Relaxed structures from a DFT study of Zr(NMe2)4 adsorbed on Ge(100)-(2×1), with one Cl on each dimer atom

They can include metastable forms and reference structures, such as a clean host or a free molecule. Learned potentials proposed many of the starting structures, and made any amorphous part.

A slab (C8Cl8Ge56H40N4Zr), relaxed in r2SCAN+rVV10 with the first 32 atoms held:
117
Lattice="11.3135 0 0 0 11.3135 0 0 0 35" pbc="T T F"
H 3.676 0.848 5.005
H 9.331 0.846 5
H 4.809 1.98 5.005
H 10.467 1.982 5
H 0.846 3.675 5
H 6.505 3.676 5.005
H 1.982 4.811 5
H 7.637 4.809 5.005
H 3.675 6.503 5
H 9.333 6.505 5.005
H 4.811 7.639 5
H 10.465 7.637 5.005
H 0.848 9.333 5.005
H 6.503 9.331 5
H 1.98 10.465 5.005
H 7.639 10.467 5
Ge 2.828 0 5.937
Ge 8.485 0 5.937
Ge 0 2.828 5.937
Ge 5.657 2.828 5.937
Ge 2.828 5.657 5.937
Ge 8.485 5.657 5.937
Ge 0 8.485 5.937
Ge 5.657 8.485 5.937
Ge 1.414 1.414 7.351
Ge 7.071 1.414 7.351
Ge 4.243 4.243 7.351
Ge 9.899 4.243 7.351
Ge 1.414 7.071 7.351
Ge 7.071 7.071 7.351
Ge 4.243 9.899 7.351
Ge 9.899 9.899 7.351
Ge 11.293 0.02 8.757
Ge 2.808 2.849 8.755
Ge 8.504 2.809 8.757
Ge 0.019 5.638 8.758
Ge 5.638 5.677 8.758
Ge 2.848 8.465 8.758
Ge 8.466 8.504 8.757
Ge 5.676 11.295 8.759
Ge 4.241 1.418 10.093
Ge 7.072 4.243 10.094
Ge 9.898 7.071 10.095
Ge 1.412 9.899 10.093
Ge 9.899 1.415 10.242
Ge 1.415 4.243 10.243
Ge 4.242 7.07 10.243
Ge 7.072 9.898 10.242
Ge 2.828 -0.001 11.465
Ge 5.651 2.836 11.468
Ge 8.488 5.654 11.472
Ge 11.308 8.488 11.47
Ge 8.485 -0.001 11.694
Ge -0.001 2.83 11.695
Ge 2.829 5.657 11.697
Ge 5.659 8.482 11.695
Ge 1.473 1.349 13.005
Ge 7.007 1.48 12.997
Ge 4.308 4.189 13.021
Ge 9.841 4.305 13.018
Ge 7.133 7.002 13.012
Ge 1.349 7.134 13.005
Ge 9.958 9.839 13.018
Ge 4.184 9.962 13.003
Ge 3.348 2.304 14.249
Ge 5.134 0.527 14.25
Ge 7.965 3.343 14.258
Ge 6.184 5.137 14.288
Ge 10.794 6.184 14.271
Ge 8.999 7.963 14.266
Ge 2.309 9.008 14.25
Ge 0.525 10.789 14.266
Cl 5.651 0.026 16.282
Cl 8.519 2.742 16.254
Cl 2.818 2.803 16.28
Cl 0.046 5.678 16.291
Cl 5.684 5.661 16.325
Cl 2.853 8.484 16.27
Cl 8.425 8.48 16.281
Cl 0.019 11.286 16.3
H 3.078 5.441 17.672
H 8.675 5.616 17.703
H 5.633 8.333 18.142
H 4.839 3.602 18.345
H 7.526 4.521 18.474
H 4.514 9.609 18.631
C 8.31 5.253 18.676
C 3.146 5.76 18.722
H 2.955 6.834 18.759
H 6.268 9.861 18.766
H 9.33 7.688 18.906
C 5.463 9.119 18.894
H 9.15 4.725 19.156
C 4.726 4.042 19.346
H 2.334 5.254 19.267
N 4.433 5.461 19.302
N 7.816 6.331 19.497
C 8.856 7.286 19.813
H 3.941 3.481 19.873
H 5.666 3.857 19.888
Zr 5.888 6.567 20.239
N 5.438 8.566 20.232
H 9.656 6.83 20.418
H 8.45 8.133 20.376
H 4.25 10.075 21.106
C 5.215 9.566 21.246
H 5.993 10.345 21.227
H 3.993 5.125 22.233
N 5.896 6.005 22.218
H 5.216 9.107 22.235
H 7.825 6.772 22.54
C 4.839 5.294 22.903
C 7.037 6.234 23.076
H 5.18 4.315 23.272
H 7.472 5.291 23.439
H 4.472 5.857 23.774
H 6.766 6.83 23.96

A slab (C8Cl8Ge56H40N4Zr), relaxed in r2SCAN+rVV10 with the first 32 atoms held:
117
Lattice="11.3135 0 0 0 11.3135 0 0 0 35" pbc="T T F"
H 3.676 0.848 5.005
H 9.331 0.846 5
H 4.809 1.98 5.005
H 10.467 1.982 5
H 0.846 3.675 5
H 6.505 3.676 5.005
H 1.982 4.811 5
H 7.637 4.809 5.005
H 3.675 6.503 5
H 9.333 6.505 5.005
H 4.811 7.639 5
H 10.465 7.637 5.005
H 0.848 9.333 5.005
H 6.503 9.331 5
H 1.98 10.465 5.005
H 7.639 10.467 5
Ge 2.828 0 5.937
Ge 8.485 0 5.937
Ge 0 2.828 5.937
Ge 5.657 2.828 5.937
Ge 2.828 5.657 5.937
Ge 8.485 5.657 5.937
Ge 0 8.485 5.937
Ge 5.657 8.485 5.937
Ge 1.414 1.414 7.351
Ge 7.071 1.414 7.351
Ge 4.243 4.243 7.351
Ge 9.899 4.243 7.351
Ge 1.414 7.071 7.351
Ge 7.071 7.071 7.351
Ge 4.243 9.899 7.351
Ge 9.899 9.899 7.351
Ge 11.296 0.019 8.757
Ge 2.81 2.846 8.758
Ge 8.505 2.809 8.757
Ge 0.021 5.635 8.757
Ge 5.636 5.677 8.756
Ge 2.847 8.468 8.759
Ge 8.464 8.505 8.756
Ge 5.674 11.295 8.759
Ge 4.24 1.413 10.1
Ge 7.068 4.242 10.09
Ge 9.9 7.072 10.087
Ge 1.418 9.906 10.099
Ge 9.904 1.415 10.241
Ge 1.417 4.241 10.243
Ge 4.241 7.071 10.241
Ge 7.069 9.9 10.242
Ge 2.827 0.007 11.487
Ge 5.655 2.831 11.469
Ge 8.483 5.66 11.457
Ge 0 8.485 11.462
Ge 8.488 0.001 11.689
Ge 0.006 2.825 11.699
Ge 2.831 5.655 11.697
Ge 5.653 8.485 11.694
Ge 1.481 1.363 13.04
Ge 7.013 1.476 13.001
Ge 4.303 4.176 13.018
Ge 9.836 4.308 12.992
Ge 7.133 7.009 13.001
Ge 1.35 7.134 13.003
Ge 9.961 9.837 13.002
Ge 4.183 9.959 13.019
Ge 7.971 3.35 14.248
Ge 10.781 6.183 14.245
Ge 5.143 0.524 14.259
Ge 3.365 2.31 14.303
Ge 6.185 5.134 14.255
Ge 9.002 7.967 14.254
Ge 2.304 9.001 14.266
Ge 0.517 10.787 14.261
Cl 5.686 0.018 16.286
Cl 8.527 2.816 16.261
Cl 11.291 5.649 16.27
Cl 5.67 5.67 16.278
Cl 2.814 8.439 16.285
Cl 8.484 8.476 16.282
Cl 11.265 11.294 16.278
Cl 2.989 2.82 16.372
H 2.513 5.501 17.613
H 2.93 11.128 17.764
H 5.737 2.609 18.231
H 0.684 3.671 18.207
H 1.73 0.891 18.481
H 6.826 3.966 18.529
C 2.52 0.175 18.718
C 2.795 5.413 18.672
H 3.861 5.634 18.753
C 6.387 3.069 18.988
H 5.076 10.747 19.007
H 7.209 2.362 19.182
C 1.103 3.78 19.218
N 2.515 4.1 19.202
H 2.241 6.194 19.216
H 2.055 10.624 19.218
N 3.534 0.787 19.543
H 0.926 2.831 19.743
H 0.517 4.55 19.741
C 4.588 11.173 19.896
Zr 3.704 2.731 20.203
N 5.646 3.39 20.191
H 5.364 0.356 20.49
H 4.204 10.33 20.491
H 6.918 4.948 20.832
C 6.475 4.01 21.197
H 7.309 3.356 21.496
H 5.889 4.234 22.089
H 2.908 4.862 22.08
N 3.1 2.771 22.17
H 3.174 0.72 22.586
C 2.776 4.039 22.79
C 2.929 1.662 23.08
H 1.732 4.068 23.14
H 1.892 1.59 23.444
H 3.418 4.241 23.66
H 3.575 1.762 23.965

A slab (C8Cl8Ge56H40N4Zr), relaxed in r2SCAN+rVV10 with the first 32 atoms held:
117
Lattice="11.3135 0 0 0 11.3135 0 0 0 35" pbc="T T F"
H 3.676 0.848 5.005
H 9.331 0.846 5
H 4.809 1.98 5.005
H 10.467 1.982 5
H 0.846 3.675 5
H 6.505 3.676 5.005
H 1.982 4.811 5
H 7.637 4.809 5.005
H 3.675 6.503 5
H 9.333 6.505 5.005
H 4.811 7.639 5
H 10.465 7.637 5.005
H 0.848 9.333 5.005
H 6.503 9.331 5
H 1.98 10.465 5.005
H 7.639 10.467 5
Ge 2.828 0 5.937
Ge 8.485 0 5.937
Ge 0 2.828 5.937
Ge 5.657 2.828 5.937
Ge 2.828 5.657 5.937
Ge 8.485 5.657 5.937
Ge 0 8.485 5.937
Ge 5.657 8.485 5.937
Ge 1.414 1.414 7.351
Ge 7.071 1.414 7.351
Ge 4.243 4.243 7.351
Ge 9.899 4.243 7.351
Ge 1.414 7.071 7.351
Ge 7.071 7.071 7.351
Ge 4.243 9.899 7.351
Ge 9.899 9.899 7.351
Ge 11.295 0.018 8.757
Ge 2.809 2.848 8.758
Ge 8.504 2.81 8.756
Ge 0.019 5.637 8.758
Ge 5.635 5.678 8.756
Ge 2.849 8.466 8.756
Ge 8.466 8.505 8.759
Ge 5.675 11.295 8.759
Ge 4.241 1.414 10.099
Ge 7.065 4.242 10.089
Ge 9.9 7.071 10.096
Ge 1.418 9.9 10.093
Ge 9.9 1.415 10.239
Ge 1.415 4.243 10.244
Ge 4.241 7.071 10.244
Ge 7.069 9.901 10.244
Ge 2.826 0 11.476
Ge 5.657 2.829 11.473
Ge 8.474 5.657 11.462
Ge 0.011 8.481 11.467
Ge 8.485 0.005 11.693
Ge 0 2.826 11.693
Ge 2.828 5.657 11.699
Ge 5.652 8.489 11.696
Ge 1.474 1.354 13.018
Ge 7.011 1.479 13.017
Ge 4.307 4.183 13.015
Ge 9.825 4.299 12.995
Ge 7.127 7.012 13.009
Ge 1.361 7.135 13.023
Ge 9.972 9.844 12.992
Ge 4.174 9.958 13.018
Ge 10.777 6.174 14.231
Ge 9.016 7.971 14.231
Ge 5.136 0.518 14.264
Ge 3.353 2.309 14.268
Ge 7.959 3.356 14.272
Ge 6.176 5.144 14.273
Ge 2.312 9.004 14.297
Ge 0.523 10.789 14.267
Cl 11.272 0.024 16.276
Cl 8.467 2.83 16.299
Cl 2.839 2.857 16.292
Cl 11.21 5.611 16.266
Cl 5.648 5.693 16.293
Cl 2.823 8.476 16.332
Cl 8.555 8.514 16.264
Cl 5.663 11.286 16.286
H 2.396 5.758 17.56
H 3.1 0.224 17.866
H 0.645 7.663 18.222
H 7.114 7.438 18.394
H 6.386 9.04 18.55
H 1.822 10.47 18.45
C 2.639 5.782 18.631
H 3.682 5.476 18.737
C 2.65 11.105 18.77
H 2.005 5.029 19.125
C 6.715 8.163 19.115
H 5.277 0.303 19.218
N 2.443 7.092 19.202
C 1.06 7.52 19.229
H 2.233 0.624 19.357
N 3.607 10.343 19.534
H 0.422 6.795 19.756
H 0.964 8.478 19.759
H 7.551 8.47 19.765
H 6.347 5.613 19.864
N 5.62 7.597 19.868
C 4.702 11.15 20.031
Zr 3.741 8.388 20.127
C 6.007 6.39 20.565
H 5.408 10.538 20.611
H 4.352 0.642 20.694
H 5.164 5.979 21.131
H 6.825 6.57 21.279
H 2.826 6.217 22.042
N 3.244 8.272 22.144
H 3.533 10.301 22.592
C 2.863 7.028 22.774
C 3.245 9.368 23.084
H 1.867 7.097 23.238
H 2.251 9.522 23.531
H 3.568 6.736 23.568
H 3.947 9.194 23.914

A slab (C8Cl8Ge56H40N4Zr), relaxed in r2SCAN+rVV10 with the first 32 atoms held:
117
Lattice="11.3135 0 0 0 11.3135 0 0 0 35" pbc="T T F"
H 3.676 0.848 5.005
H 9.331 0.846 5
H 4.809 1.98 5.005
H 10.467 1.982 5
H 0.846 3.675 5
H 6.505 3.676 5.005
H 1.982 4.811 5
H 7.637 4.809 5.005
H 3.675 6.503 5
H 9.333 6.505 5.005
H 4.811 7.639 5
H 10.465 7.637 5.005
H 0.848 9.333 5.005
H 6.503 9.331 5
H 1.98 10.465 5.005
H 7.639 10.467 5
Ge 2.828 0 5.937
Ge 8.485 0 5.937
Ge 0 2.828 5.937
Ge 5.657 2.828 5.937
Ge 2.828 5.657 5.937
Ge 8.485 5.657 5.937
Ge 0 8.485 5.937
Ge 5.657 8.485 5.937
Ge 1.414 1.414 7.351
Ge 7.071 1.414 7.351
Ge 4.243 4.243 7.351
Ge 9.899 4.243 7.351
Ge 1.414 7.071 7.351
Ge 7.071 7.071 7.351
Ge 4.243 9.899 7.351
Ge 9.899 9.899 7.351
Ge 11.294 0.019 8.757
Ge 2.809 2.848 8.756
Ge 8.504 2.809 8.757
Ge 0.02 5.637 8.758
Ge 5.637 5.676 8.758
Ge 2.848 8.464 8.756
Ge 8.467 8.503 8.757
Ge 5.677 11.294 8.758
Ge 4.242 1.415 10.094
Ge 7.071 4.243 10.094
Ge 9.9 7.07 10.096
Ge 1.414 9.896 10.092
Ge 9.9 1.416 10.241
Ge 1.415 4.242 10.243
Ge 4.24 7.069 10.242
Ge 7.073 9.898 10.242
Ge 5.653 2.834 11.468
Ge 8.487 5.654 11.471
Ge 0.002 8.484 11.471
Ge 2.828 11.31 11.464
Ge 8.489 0.001 11.692
Ge 0 2.829 11.697
Ge 2.826 5.655 11.699
Ge 5.658 8.481 11.691
Ge 1.473 1.344 13.006
Ge 7.01 1.479 13
Ge 4.304 4.183 13.018
Ge 9.839 4.305 13.017
Ge 7.13 7.004 13.008
Ge 1.35 7.13 13.018
Ge 9.965 9.84 13.009
Ge 4.184 9.958 13.002
Ge 5.139 0.521 14.247
Ge 3.351 2.294 14.249
Ge 7.962 3.347 14.261
Ge 6.177 5.137 14.277
Ge 10.781 6.187 14.273
Ge 8.998 7.971 14.255
Ge 2.316 9.004 14.261
Ge 0.528 10.784 14.269
Cl 5.656 0.017 16.278
Cl 2.821 2.771 16.282
Cl 8.514 2.771 16.265
Cl 5.666 5.678 16.304
Cl 11.288 5.692 16.311
Cl 2.874 8.476 16.277
Cl 8.449 8.523 16.266
Cl 0.014 11.291 16.299
H 8.222 5.437 17.731
H 2.691 5.564 17.68
H 5.669 8.336 18.158
H 6.477 3.611 18.405
H 3.852 4.489 18.463
H 6.774 9.625 18.648
C 3.056 5.212 18.657
C 8.183 5.745 18.785
H 8.382 6.818 18.828
H 2.014 7.631 18.834
H 5.017 9.852 18.791
C 5.831 9.12 18.911
H 2.222 4.675 19.137
H 9.002 5.225 19.304
C 6.6 4.032 19.413
N 6.906 5.449 19.389
N 3.534 6.302 19.472
C 2.482 7.255 19.756
H 7.383 3.455 19.926
H 5.662 3.847 19.959
N 5.871 8.562 20.247
Zr 5.441 6.56 20.283
H 2.874 8.119 20.301
H 1.678 6.807 20.362
H 7.044 10.082 21.123
H 5.297 10.334 21.247
C 6.084 9.564 21.263
N 5.393 6.023 22.268
H 6.09 9.103 22.252
H 7.182 4.938 22.354
H 3.56 7.024 22.52
C 6.344 5.215 22.997
C 4.263 6.404 23.087
H 5.885 4.29 23.378
H 3.705 5.529 23.453
H 6.749 5.754 23.866
H 4.578 6.984 23.967

A slab (C8Cl8Ge56H40N4Zr), relaxed in r2SCAN+rVV10 with the first 32 atoms held:
117
Lattice="11.3135 0 0 0 11.3135 0 0 0 35" pbc="T T F"
H 3.676 0.848 5.005
H 9.331 0.846 5
H 4.809 1.98 5.005
H 10.467 1.982 5
H 0.846 3.675 5
H 6.505 3.676 5.005
H 1.982 4.811 5
H 7.637 4.809 5.005
H 3.675 6.503 5
H 9.333 6.505 5.005
H 4.811 7.639 5
H 10.465 7.637 5.005
H 0.848 9.333 5.005
H 6.503 9.331 5
H 1.98 10.465 5.005
H 7.639 10.467 5
Ge 2.828 0 5.937
Ge 8.485 0 5.937
Ge 0 2.828 5.937
Ge 5.657 2.828 5.937
Ge 2.828 5.657 5.937
Ge 8.485 5.657 5.937
Ge 0 8.485 5.937
Ge 5.657 8.485 5.937
Ge 1.414 1.414 7.351
Ge 7.071 1.414 7.351
Ge 4.243 4.243 7.351
Ge 9.899 4.243 7.351
Ge 1.414 7.071 7.351
Ge 7.071 7.071 7.351
Ge 4.243 9.899 7.351
Ge 9.899 9.899 7.351
Ge 11.284 0.025 8.749
Ge 2.866 8.446 8.749
Ge 8.493 2.822 8.76
Ge 2.811 2.852 8.761
Ge 0.016 5.641 8.761
Ge 5.643 5.668 8.762
Ge 8.462 8.511 8.763
Ge 5.674 11.295 8.756
Ge 1.421 9.89 10.038
Ge 4.253 1.421 10.095
Ge 7.066 4.246 10.126
Ge 9.884 7.066 10.1
Ge 9.884 1.426 10.233
Ge 1.425 4.259 10.246
Ge 4.257 7.054 10.255
Ge 7.054 9.899 10.25
Ge 0.028 8.485 11.42
Ge 2.819 11.293 11.41
Ge 5.659 2.818 11.509
Ge 8.464 5.681 11.51
Ge 8.455 0.026 11.689
Ge 11.303 2.848 11.668
Ge 2.864 5.634 11.732
Ge 5.665 8.463 11.72
Ge 1.475 1.351 12.914
Ge 9.962 9.844 12.91
Ge 9.829 4.306 13.007
Ge 1.372 7.152 12.994
Ge 4.155 9.956 12.967
Ge 6.997 1.483 13.077
Ge 4.342 4.149 13.087
Ge 7.099 6.982 13.108
Ge 10.81 6.196 14.214
Ge 9.054 8.002 14.209
Ge 2.242 9.089 14.231
Ge 0.467 10.842 14.172
Ge 5.114 0.453 14.283
Ge 3.296 2.241 14.268
Ge 8.004 3.354 14.338
Ge 6.16 5.116 14.464
H 3.642 6.406 14.964
H 5.564 7.91 15.483
H 3.538 4.842 15.825
C 3.929 5.858 15.875
Cl 2.22 2.662 16.11
N 5.391 5.852 16.077
Cl 5.726 10.838 16.14
Cl 11.272 0.012 16.205
Cl 8.95 2.69 16.167
Cl 0.137 5.772 16.242
Cl 8.883 8.781 16.226
C 5.827 7.237 16.311
Cl 2.584 8.882 16.366
Cl 5.542 2.838 16.459
H 6.898 7.278 16.479
H 3.463 6.368 16.714
H 8.28 5.541 16.913
H 5.322 7.615 17.203
C 8.531 5.668 17.973
H 8.925 6.685 18.098
H 9.348 4.965 18.186
Zr 5.619 4.545 18.314
H 2.714 4.273 18.398
H 2.106 5.935 18.396
N 7.386 5.429 18.817
H 7.217 2.262 18.854
C 2.752 5.228 18.937
N 4.113 5.709 19.044
H 3.628 7.755 19.252
H 6.023 1.078 19.386
C 6.49 2.041 19.643
N 5.509 3.104 19.765
C 4.196 6.963 19.762
H 5.234 7.29 19.843
H 2.301 5.065 19.926
C 7.723 5.599 20.219
H 8.044 6.631 20.421
H 8.543 4.931 20.521
H 7.048 1.908 20.581
H 4.015 1.945 20.714
H 3.784 6.873 20.777
C 4.6 2.867 20.859
H 6.862 5.382 20.854
H 3.904 3.699 20.965
H 5.142 2.755 21.811

A slab (C8Cl8Ge56H40N4Zr), relaxed in r2SCAN+rVV10 with the first 32 atoms held:
117
Lattice="11.3135 0 0 0 11.3135 0 0 0 35" pbc="T T F"
H 3.676 0.848 5.005
H 9.331 0.846 5
H 4.809 1.98 5.005
H 10.467 1.982 5
H 0.846 3.675 5
H 6.505 3.676 5.005
H 1.982 4.811 5
H 7.637 4.809 5.005
H 3.675 6.503 5
H 9.333 6.505 5.005
H 4.811 7.639 5
H 10.465 7.637 5.005
H 0.848 9.333 5.005
H 6.503 9.331 5
H 1.98 10.465 5.005
H 7.639 10.467 5
Ge 2.828 0 5.937
Ge 8.485 0 5.937
Ge 0 2.828 5.937
Ge 5.657 2.828 5.937
Ge 2.828 5.657 5.937
Ge 8.485 5.657 5.937
Ge 0 8.485 5.937
Ge 5.657 8.485 5.937
Ge 1.414 1.414 7.351
Ge 7.071 1.414 7.351
Ge 4.243 4.243 7.351
Ge 9.899 4.243 7.351
Ge 1.414 7.071 7.351
Ge 7.071 7.071 7.351
Ge 4.243 9.899 7.351
Ge 9.899 9.899 7.351
Ge 11.285 0.023 8.749
Ge 2.815 2.849 8.762
Ge 8.494 2.819 8.762
Ge 0.017 5.64 8.757
Ge 5.646 5.665 8.762
Ge 2.865 8.447 8.751
Ge 8.46 8.513 8.761
Ge 5.673 11.297 8.755
Ge 1.421 9.891 10.044
Ge 4.256 1.419 10.102
Ge 7.067 4.243 10.129
Ge 9.885 7.066 10.091
Ge 9.887 1.42 10.234
Ge 1.425 4.257 10.24
Ge 7.053 9.904 10.249
Ge 4.263 7.054 10.252
Ge 0.023 8.482 11.419
Ge 2.819 11.295 11.421
Ge 5.665 2.812 11.52
Ge 8.471 5.681 11.501
Ge 8.456 0.024 11.695
Ge 11.308 2.843 11.662
Ge 2.866 5.632 11.721
Ge 5.671 8.465 11.717
Ge 1.474 1.355 12.927
Ge 9.958 9.834 12.918
Ge 9.836 4.303 12.992
Ge 1.379 7.152 12.982
Ge 4.159 9.952 12.972
Ge 7.015 1.488 13.096
Ge 4.33 4.145 13.083
Ge 7.109 6.983 13.096
Ge 10.835 6.174 14.205
Ge 9.075 7.973 14.215
Ge 2.237 9.088 14.231
Ge 0.46 10.842 14.169
Ge 5.121 0.453 14.279
Ge 3.302 2.232 14.284
Ge 8.009 3.387 14.341
Ge 6.148 5.123 14.442
H 3.518 6.221 15.008
H 5.22 7.892 15.3
C 3.903 5.759 15.931
H 3.594 4.716 15.96
N 5.37 5.888 16.044
C 5.667 7.327 16.13
H 6.737 7.51 16.137
Cl 5.712 10.837 16.149
Cl 11.208 0.015 16.188
Cl 2.285 2.573 16.179
Cl 8.987 2.861 16.199
Cl 0.184 5.734 16.226
Cl 5.608 2.89 16.311
Cl 8.922 8.645 16.278
Cl 2.534 8.848 16.37
H 3.439 6.293 16.756
H 5.237 7.723 17.053
H 9.027 5.736 17.606
H 7.501 6.617 17.776
Zr 5.648 4.535 18.298
C 8.219 5.986 18.307
H 6.463 1.668 18.591
H 2.599 6.792 18.639
H 2.736 5.024 18.678
N 7.574 4.803 18.836
H 4.903 0.953 18.999
H 9.338 3.667 19.014
N 4.529 6.045 19.13
H 8.65 6.606 19.106
C 3.082 5.949 19.157
C 5.667 1.667 19.338
H 4.583 8.156 19.29
N 5.108 2.996 19.527
C 8.478 3.99 19.616
H 6.082 7.319 19.742
C 4.992 7.256 19.774
H 7.967 3.105 19.995
H 2.701 5.944 20.188
H 6.087 1.288 20.281
H 3.273 2.33 20.344
H 8.87 4.554 20.474
C 4.124 2.983 20.59
H 3.746 3.986 20.781
H 4.684 7.291 20.829
H 4.563 2.605 21.523
